Relaxed structures: Pm-3m ScAl3(100) on P4/nmm BaHfN2(001)

5 cells of ScAl3(100) on 5 of BaHfN2(001), with [01-2] along [120]; the film is strained by +1.1% and +1.1% in the plane and −0.5% along its normal. The learned potential PET-MAD placed the film on the substrate, for up to three pairs of terminations. DFT then relaxed up to 6 Å on each side of the interface, with the rest of the substrate held and the rest of the film rigid, and the same atoms of each slab alone.

The interface (45 Al, 30 Ba, 30 Hf, 60 N and 15 Sc atoms), relaxed in r2SCAN+rVV10:
180
Lattice="4.1228 8.2456 0 -8.2456 4.1228 0 0 0 50.4" pbc="T T F"
Ba 0.004 2.057 6.933
Ba -4.119 6.18 6.933
Ba 0.004 6.18 6.933
Ba -4.119 10.303 6.933
Ba 0.004 10.303 6.933
N -6.191 4.116 7.282
N -2.068 4.116 7.282
N 2.055 4.116 7.282
N -2.068 8.239 7.282
N 2.055 8.239 7.282
Hf -6.185 4.12 9.246
Hf -2.062 4.12 9.246
Hf 2.061 4.12 9.246
Hf -2.062 8.243 9.246
Hf 2.061 8.243 9.246
N -2.06 2.059 9.968
N -4.123 4.122 9.966
N 0 4.122 9.966
N -6.183 6.182 9.968
N -2.06 6.182 9.968
N 2.063 6.182 9.968
N -4.123 8.244 9.966
N 0 8.244 9.966
N 4.123 8.244 9.966
N -2.06 10.305 9.968
Hf -4.122 2.061 10.678
Hf 0.001 2.061 10.678
Hf -4.122 6.184 10.678
Hf 0.001 6.184 10.678
Hf -4.122 10.306 10.678
N -4.123 2.061 12.656
N 0 2.061 12.656
N -4.123 6.184 12.656
N 0 6.184 12.656
N -4.123 10.307 12.656
Ba -6.184 4.123 12.874
Ba -2.061 4.123 12.874
Ba 2.061 4.123 12.874
Ba -2.061 8.246 12.874
Ba 2.061 8.246 12.874
Ba -4.123 2.061 15.406
Ba 0 2.061 15.406
Ba -4.123 6.184 15.406
Ba 0 6.184 15.406
Ba -4.123 10.307 15.406
N -6.184 4.123 15.623
N -2.061 4.123 15.623
N 2.061 4.123 15.623
N -2.061 8.246 15.623
N 2.061 8.246 15.623
Hf -6.184 4.123 17.603
Hf -2.061 4.123 17.603
Hf 2.061 4.123 17.603
Hf -2.061 8.246 17.603
Hf 2.061 8.246 17.603
N 0 0 18.318
N -2.061 2.061 18.318
N -4.123 4.123 18.318
N 0 4.123 18.318
N -6.184 6.184 18.318
N -2.061 6.184 18.318
N 2.061 6.184 18.318
N -4.123 8.246 18.318
N 0 8.246 18.318
N -2.061 10.307 18.318
Hf -4.123 2.061 19.032
Hf 0 2.061 19.032
Hf -4.123 6.184 19.032
Hf 0 6.184 19.032
Hf -4.123 10.307 19.032
N -4.123 2.061 21.012
N 0 2.061 21.012
N -4.123 6.184 21.012
N 0 6.184 21.012
N -4.123 10.307 21.012
Ba -6.184 4.123 21.23
Ba -2.061 4.123 21.23
Ba 2.061 4.123 21.23
Ba -2.061 8.246 21.23
Ba 2.061 8.246 21.23
Ba -4.123 2.061 23.761
Ba 0 2.061 23.761
Ba -4.123 6.184 23.761
Ba 0 6.184 23.761
Ba -4.123 10.307 23.761
N -6.184 4.123 23.979
N -2.061 4.123 23.979
N 2.061 4.123 23.979
N -2.061 8.246 23.979
N 2.061 8.246 23.979
Hf -6.185 4.122 25.965
Hf -2.06 4.122 25.966
Hf -6.182 8.245 25.966
Hf -2.063 8.245 25.965
Hf 2.062 8.247 25.964
N -4.123 4.121 26.641
N 0.004 4.119 26.648
N -6.184 6.184 26.643
N -2.063 6.183 26.648
N 2.067 6.187 26.644
N 0 8.247 26.641
N -2.066 10.306 26.65
N 0 0 26.653
N -2.058 2.061 26.657
N -4.122 8.247 26.658
Hf 0.004 2.059 27.385
Hf -4.125 6.182 27.38
Hf 0.005 6.183 27.371
Hf -4.123 10.309 27.388
Hf -0.003 10.307 27.376
N -4.128 2.066 29.328
N 0.009 2.06 29.342
N -4.118 6.186 29.334
N 0.017 6.195 29.321
N -4.124 10.331 29.347
Ba 2.068 8.236 29.736
Ba -6.189 4.088 29.809
Ba -2.079 4.115 29.78
Ba 2.046 4.093 29.792
Ba -2.067 8.222 29.765
Al 0.122 1.282 33.125
Al -4.39 10.693 33.091
Al -2.765 1.663 33.213
Al -5.17 4.982 33.245
Al 0.925 6.99 33.202
Al -4.773 7.8 33.248
Al -1.492 10.287 33.216
Al 0.518 4.124 33.257
Al -2.352 4.556 33.321
Al -1.941 7.388 33.303
Al 2.608 8.242 35.238
Al -3.994 3.299 35.274
Sc -6.889 3.713 35.298
Sc 2.209 5.368 35.321
Al -0.689 5.763 35.288
Al -6.461 6.599 35.259
Sc -0.267 8.656 35.348
Al -3.156 9.069 35.265
Sc -1.1 2.865 35.355
Sc -3.584 6.186 35.402
Al 0.136 1.229 37.347
Al -1.518 10.31 37.348
Al -4.398 10.723 37.341
Al -2.749 1.641 37.356
Al 0.553 4.119 37.353
Al -2.336 4.527 37.366
Al -5.237 4.94 37.356
Al 0.969 7.007 37.351
Al -1.923 7.429 37.365
Al -4.819 7.84 37.36
Sc -1.102 2.885 39.386
Al -3.987 3.297 39.397
Sc -6.874 3.709 39.386
Sc 2.196 5.359 39.386
Al -0.689 5.77 39.397
Sc -3.576 6.183 39.386
Al -6.461 6.595 39.397
Al 2.609 8.244 39.397
Sc -0.277 8.657 39.386
Al -3.163 9.069 39.397
Al 0.136 1.24 41.452
Al -2.752 1.653 41.452
Al 0.547 4.127 41.452
Al -2.338 4.538 41.452
Al -5.225 4.951 41.452
Al 0.96 7.012 41.452
Al -1.927 7.425 41.452
Al -4.811 7.836 41.452
Al -1.513 10.31 41.452
Al -4.401 10.723 41.452
Sc -1.104 2.888 43.447
Sc -6.876 3.712 43.447
Sc 2.194 5.362 43.447
Sc -3.578 6.186 43.447
Sc -0.28 8.66 43.447
Al -3.988 3.301 43.469
Al -0.69 5.775 43.469
Al -6.462 6.6 43.469
Al 2.608 8.249 43.469
Al -3.164 9.073 43.469

The strained slab of Pm-3m ScAl3(100) alone (45 Al and 15 Sc atoms), relaxed in r2SCAN+rVV10:
60
Lattice="4.1228 8.2456 0 -8.2456 4.1228 0 0 0 24" pbc="T T F"
Al 0.136 1.234 6.869
Al -2.75 1.646 6.87
Al 0.549 4.119 6.87
Al -2.337 4.532 6.87
Al -5.224 4.944 6.87
Al 0.961 7.006 6.869
Al -1.925 7.418 6.87
Al -4.811 7.83 6.869
Al -1.513 10.304 6.869
Al -4.399 10.716 6.869
Al -3.986 3.295 8.915
Al -0.688 5.769 8.915
Al -6.46 6.593 8.915
Al 2.61 8.242 8.915
Al -3.162 9.067 8.915
Sc -1.1 2.883 8.982
Sc -6.872 3.707 8.982
Sc 2.198 5.356 8.982
Sc -3.574 6.181 8.982
Sc -0.276 8.655 8.982
Al 0.137 1.233 10.99
Al -2.749 1.645 10.989
Al 0.549 4.119 10.99
Al -2.337 4.532 10.99
Al -5.223 4.944 10.99
Al 0.962 7.005 10.99
Al -1.925 7.417 10.99
Al -4.81 7.83 10.99
Al -1.512 10.303 10.99
Al -4.398 10.716 10.99
Sc -1.1 2.882 13.021
Al -3.985 3.294 13.031
Sc -6.872 3.707 13.021
Sc 2.198 5.356 13.021
Al -0.687 5.768 13.031
Sc -3.573 6.181 13.021
Al -6.459 6.592 13.031
Al 2.611 8.241 13.031
Sc -0.275 8.654 13.021
Al -3.16 9.066 13.031
Al 0.138 1.237 15.087
Al -2.749 1.65 15.086
Al 0.549 4.124 15.086
Al -2.336 4.535 15.087
Al -5.223 4.949 15.086
Al 0.963 7.009 15.087
Al -1.925 7.422 15.086
Al -4.809 7.834 15.087
Al -1.511 10.307 15.087
Al -4.399 10.72 15.086
Sc -1.102 2.885 17.081
Al -3.986 3.299 17.103
Sc -6.874 3.71 17.081
Sc 2.196 5.359 17.081
Al -0.688 5.772 17.103
Sc -3.576 6.184 17.081
Al -6.46 6.597 17.103
Al 2.61 8.246 17.103
Sc -0.278 8.657 17.081
Al -3.162 9.071 17.103

The interface (45 Al, 30 Ba, 30 Hf, 60 N and 15 Sc atoms), relaxed in r2SCAN+rVV10:
180
Lattice="4.1228 8.2456 0 -8.2456 4.1228 0 0 0 50.4" pbc="T T F"
Ba 0.004 2.057 6.972
Ba -4.119 6.18 6.972
Ba 0.004 6.18 6.972
Ba -4.119 10.303 6.972
Ba 0.004 10.303 6.972
N -6.191 4.116 7.32
N -2.068 4.116 7.32
N 2.055 4.116 7.32
N -2.068 8.239 7.32
N 2.055 8.239 7.32
Hf -6.185 4.12 9.284
Hf -2.062 4.12 9.284
Hf 2.061 4.12 9.284
Hf -2.062 8.243 9.284
Hf 2.061 8.243 9.284
N -2.06 2.059 10.007
N -4.123 4.122 10.005
N 0 4.122 10.005
N -6.183 6.182 10.007
N -2.06 6.182 10.007
N 2.063 6.182 10.007
N -4.123 8.244 10.005
N 0 8.244 10.005
N 4.123 8.244 10.005
N -2.06 10.305 10.007
Hf -4.122 2.061 10.716
Hf 0.001 2.061 10.716
Hf -4.122 6.184 10.716
Hf 0.001 6.184 10.716
Hf -4.122 10.306 10.716
N -4.123 2.061 12.695
N 0 2.061 12.695
N -4.123 6.184 12.695
N 0 6.184 12.695
N -4.123 10.307 12.695
Ba -6.184 4.123 12.912
Ba -2.061 4.123 12.912
Ba 2.061 4.123 12.912
Ba -2.061 8.246 12.912
Ba 2.061 8.246 12.912
Ba -4.123 2.061 15.444
Ba 0 2.061 15.444
Ba -4.123 6.184 15.444
Ba 0 6.184 15.444
Ba -4.123 10.307 15.444
N -6.184 4.123 15.662
N -2.061 4.123 15.662
N 2.061 4.123 15.662
N -2.061 8.246 15.662
N 2.061 8.246 15.662
Hf -6.184 4.123 17.641
Hf -2.061 4.123 17.641
Hf 2.061 4.123 17.641
Hf -2.061 8.246 17.641
Hf 2.061 8.246 17.641
N 0 0 18.356
N -2.061 2.061 18.356
N -4.123 4.123 18.356
N 0 4.123 18.356
N -6.184 6.184 18.356
N -2.061 6.184 18.356
N 2.061 6.184 18.356
N -4.123 8.246 18.356
N 0 8.246 18.356
N -2.061 10.307 18.356
Hf -4.123 2.061 19.071
Hf 0 2.061 19.071
Hf -4.123 6.184 19.071
Hf 0 6.184 19.071
Hf -4.123 10.307 19.071
N -4.123 2.061 21.051
N 0 2.061 21.051
N -4.123 6.184 21.051
N 0 6.184 21.051
N -4.123 10.307 21.051
Ba -6.184 4.123 21.268
Ba -2.061 4.123 21.268
Ba 2.061 4.123 21.268
Ba -2.061 8.246 21.268
Ba 2.061 8.246 21.268
Ba -4.123 2.061 23.8
Ba 0 2.061 23.8
Ba -4.123 6.184 23.8
Ba 0 6.184 23.8
Ba -4.123 10.307 23.8
N -6.184 4.123 24.017
N -2.061 4.123 24.017
N 2.061 4.123 24.017
N -2.061 8.246 24.017
N 2.061 8.246 24.017
Hf -6.181 4.128 25.997
Hf -2.067 4.128 26.002
Hf -6.181 8.245 25.999
Hf -2.063 8.241 26.002
Hf 2.059 8.245 25.991
N 0 0.005 26.668
N -2.071 2.064 26.674
N -4.128 4.134 26.731
N -0.003 4.128 26.682
N -6.177 6.19 26.718
N -2.069 6.182 26.746
N 2.062 6.183 26.686
N -4.119 8.238 26.722
N -0.001 8.238 26.694
N -2.058 10.307 26.673
Hf -0.011 2.06 27.405
Hf 0.012 6.183 27.428
Hf -4.121 10.321 27.407
Hf -0.002 10.3 27.416
Hf -4.131 6.188 27.467
N -0.058 2.088 29.354
N 0.055 6.122 29.39
N -0.035 10.271 29.372
N -4.068 10.353 29.357
N -4.151 6.22 29.454
Ba -6.107 4.045 29.723
Ba 2.022 4.069 29.714
Ba -1.976 4.209 29.735
Ba -2.17 8.266 29.734
Ba 2.031 8.286 29.722
Sc -4.532 6.406 32.978
Al 0.807 2.736 33.213
Sc -7.885 3.945 33.206
Sc 1.156 5.635 33.151
Al -4.16 9.29 33.196
Sc -2.106 3.108 33.282
Al -4.997 3.561 33.305
Al -1.697 6.017 33.27
Sc -1.242 8.931 33.268
Al 1.623 8.484 33.374
Al -0.834 1.485 35.235
Al -0.43 4.374 35.221
Al -3.351 4.819 35.215
Al -6.202 5.22 35.194
Al 2.853 6.813 35.217
Al -0.046 7.234 35.237
Al -2.961 7.656 35.2
Al -5.797 8.062 35.176
Al -2.528 10.553 35.227
Al -3.755 1.906 35.257
Al 0.797 2.721 37.285
Sc -2.091 3.138 37.268
Al -4.987 3.555 37.291
Sc -7.868 3.954 37.277
Sc 1.201 5.598 37.284
Al -1.693 6.021 37.289
Sc -4.577 6.436 37.302
Al 1.612 8.487 37.295
Sc -1.286 8.905 37.271
Al -4.167 9.309 37.286
Al -0.863 1.482 39.322
Al -3.749 1.897 39.322
Al -0.45 4.371 39.322
Al -3.337 4.78 39.322
Al -6.222 5.196 39.322
Al 2.848 6.845 39.322
Al -0.039 7.254 39.322
Al -2.924 7.669 39.322
Al -5.811 8.078 39.322
Al -2.512 10.552 39.322
Sc -2.103 3.131 41.338
Sc -7.875 3.956 41.338
Sc 1.196 5.605 41.338
Sc -4.576 6.429 41.338
Sc -1.278 8.903 41.338
Al 0.785 2.72 41.398
Al -4.987 3.544 41.398
Al -1.689 6.018 41.398
Al 1.61 8.492 41.398
Al -4.162 9.316 41.398
Al -0.863 1.486 43.42
Al -3.75 1.897 43.417
Al -0.452 4.37 43.417
Al -3.337 4.784 43.42
Al -6.224 5.195 43.417
Al 2.846 6.844 43.417
Al -0.038 7.257 43.42
Al -2.926 7.669 43.417
Al -5.81 8.082 43.42
Al -2.512 10.556 43.42

The strained slab of Pm-3m ScAl3(100) alone (45 Al and 15 Sc atoms), relaxed in r2SCAN+rVV10:
60
Lattice="4.1228 8.2456 0 -8.2456 4.1228 0 0 0 24" pbc="T T F"
Sc -2.106 3.136 6.887
Sc -7.878 3.96 6.887
Sc 1.193 5.609 6.887
Sc -4.579 6.434 6.887
Sc -1.281 8.908 6.887
Al 0.78 2.724 6.955
Al -4.992 3.548 6.955
Al -1.694 6.022 6.955
Al 1.605 8.496 6.955
Al -4.167 9.32 6.955
Al -0.869 1.487 8.905
Al -3.755 1.899 8.905
Al -0.456 4.373 8.905
Al -3.342 4.785 8.905
Al -6.228 5.197 8.905
Al 2.842 6.846 8.905
Al -0.044 7.258 8.905
Al -2.93 7.671 8.905
Al -5.816 8.083 8.905
Al -2.518 10.557 8.905
Al 0.78 2.723 10.974
Sc -2.105 3.135 10.964
Al -4.992 3.548 10.974
Sc -7.877 3.96 10.964
Sc 1.193 5.609 10.964
Al -1.693 6.021 10.974
Sc -4.579 6.434 10.964
Al 1.605 8.495 10.974
Sc -1.281 8.907 10.964
Al -4.167 9.32 10.974
Al -0.869 1.484 13.006
Al -3.754 1.9 13.005
Al -0.456 4.374 13.005
Al -3.343 4.783 13.006
Al -6.228 5.198 13.005
Al 2.842 6.847 13.005
Al -0.044 7.256 13.006
Al -2.93 7.672 13.005
Al -5.816 8.081 13.006
Al -2.518 10.555 13.006
Sc -2.108 3.134 15.022
Sc -7.88 3.958 15.022
Sc 1.19 5.607 15.022
Sc -4.582 6.432 15.022
Sc -1.284 8.906 15.022
Al 0.779 2.722 15.081
Al -4.992 3.547 15.081
Al -1.694 6.021 15.081
Al 1.604 8.494 15.081
Al -4.168 9.319 15.081
Al -0.869 1.488 17.104
Al -3.756 1.899 17.101
Al -0.458 4.373 17.101
Al -3.342 4.786 17.104
Al -6.229 5.198 17.101
Al 2.841 6.847 17.101
Al -0.044 7.26 17.104
Al -2.931 7.671 17.101
Al -5.816 8.085 17.104
Al -2.518 10.558 17.104
